Relaxed surfaces of AlSi2Pu2 (Immm)

Miller indices refer to the conventional cell with roughly a = 4.0 Å, b = 5.8 Å, c = 8.7 Å. A slab's termination, or an adsorbate's site, needn't be the most stable one. Unless it was free, the lattice is the bulk crystal's, which may come from another functional.

A (112) slab (8 Al, 16 Pu and 16 Si atoms, net moment 90.1 μB), relaxed in r2SCAN:
40
Lattice="8.1016 0 0 2.0533 9.5556 0 0 0 24.393" pbc="T T F"
Si 3.973 0.953 7.66
Si 9.05 5.73 7.66
Pu 6.928 1.034 7.983
Pu 3.904 5.812 7.983
Pu 1.811 2.983 8.44
Al 7.029 4.387 8.355
Pu 6.888 7.761 8.44
Al 4.005 9.165 8.355
Si 4.798 2.987 8.704
Si 1.774 7.765 8.704
Si 0.858 0.794 10.289
Si 5.935 5.572 10.289
Pu 3.853 0.855 10.668
Pu 8.93 5.633 10.668
Al 3.821 4.161 10.826
Al 8.899 8.938 10.826
Pu 6.815 2.729 11.11
Pu 3.791 7.506 11.11
Si 1.697 2.796 11.439
Si 6.775 7.574 11.439
Si 5.872 0.504 12.954
Si 2.847 5.282 12.954
Pu 0.753 0.572 13.283
Pu 5.831 5.35 13.283
Al 8.825 3.918 13.567
Al 5.801 8.695 13.567
Pu 3.716 2.445 13.724
Pu 8.793 7.223 13.724
Si 6.711 2.506 14.104
Si 3.687 7.284 14.104
Si 2.771 0.313 15.689
Si 7.848 5.091 15.689
Pu 5.758 0.317 15.953
Al 5.617 3.691 16.038
Pu 2.734 5.095 15.953
Al 2.593 8.469 16.038
Pu 0.641 2.266 16.41
Pu 5.718 7.044 16.41
Si 3.596 2.348 16.733
Si 8.673 7.126 16.733

A (121) slab (10 Al, 20 Pu and 20 Si atoms, net moment 112.1 μB), relaxed in r2SCAN:
50
Lattice="8.1016 0 0 0.1841 11.3074 0 0 0 25.1472" pbc="T T F"
Pu 3.124 4.226 7.651
Pu 3.216 9.88 7.651
Si 6.104 4.206 7.925
Si 6.196 9.859 7.925
Si 2.093 1.408 8.133
Si 2.185 7.062 8.133
Al 8.187 5.65 8.248
Al 8.279 11.304 8.248
Pu 5.08 1.393 8.531
Pu 5.172 7.047 8.531
Pu 8.033 2.832 9.823
Pu 8.125 8.486 9.823
Si 2.911 2.667 10.146
Si 3.003 8.321 10.146
Al 5.076 4.213 10.311
Al 5.168 9.867 10.311
Si 7.073 0.072 10.504
Si 7.165 5.725 10.504
Pu 2.072 5.57 10.818
Pu 2.164 11.224 10.818
Pu 4.962 1.403 12.115
Pu 5.054 7.056 12.115
Si 7.954 1.301 12.454
Si 8.046 6.955 12.454
Al 1.961 2.778 12.574
Al 2.053 8.432 12.574
Si 4.07 4.256 12.693
Si 4.162 9.909 12.693
Pu 7.063 4.154 13.032
Pu 7.155 9.807 13.032
Pu 1.943 5.64 14.329
Pu 2.035 11.294 14.329
Si 4.951 5.485 14.644
Si 5.044 11.138 14.644
Al 6.948 1.343 14.836
Al 7.04 6.997 14.836
Si 1.011 2.889 15.001
Si 1.103 8.543 15.001
Pu 3.991 2.724 15.325
Pu 4.083 8.378 15.325
Pu 6.944 4.164 16.616
Pu 7.036 9.817 16.616
Al 3.929 5.56 16.899
Al 4.021 11.214 16.899
Si 1.829 4.148 17.014
Si 1.921 9.802 17.014
Si 5.921 1.351 17.222
Si 6.013 7.005 17.222
Pu 0.799 1.331 17.496
Pu 0.891 6.984 17.496

A (011) slab (4 Al, 8 Pu and 8 Si atoms, net moment 43.5 μB), relaxed in r2SCAN:
20
Lattice="4.1026 0 0 -2.0513 5.2694 0 0 0 32.3505" pbc="T T F"
Pu 2.051 5.202 7.6
Si 2.051 2.107 7.72
Al 0 2.891 9.058
Pu 2.051 0.712 10.399
Si 2.051 3.804 10.362
Pu 0 2.977 12.389
Si 2.051 5.172 12.452
Al 2.051 0.78 13.767
Si 0 1.604 15.131
Pu 2.051 3.803 15.201
Pu 2.051 0.735 17.15
Si 0 2.934 17.22
Al 2.051 3.758 18.583
Si 0 4.636 19.898
Pu 0 1.561 19.962
Si 2.051 0.735 21.989
Pu 2.051 3.827 21.951
Al 0 1.647 23.292
Si 2.051 2.431 24.63
Pu 0 4.605 24.751
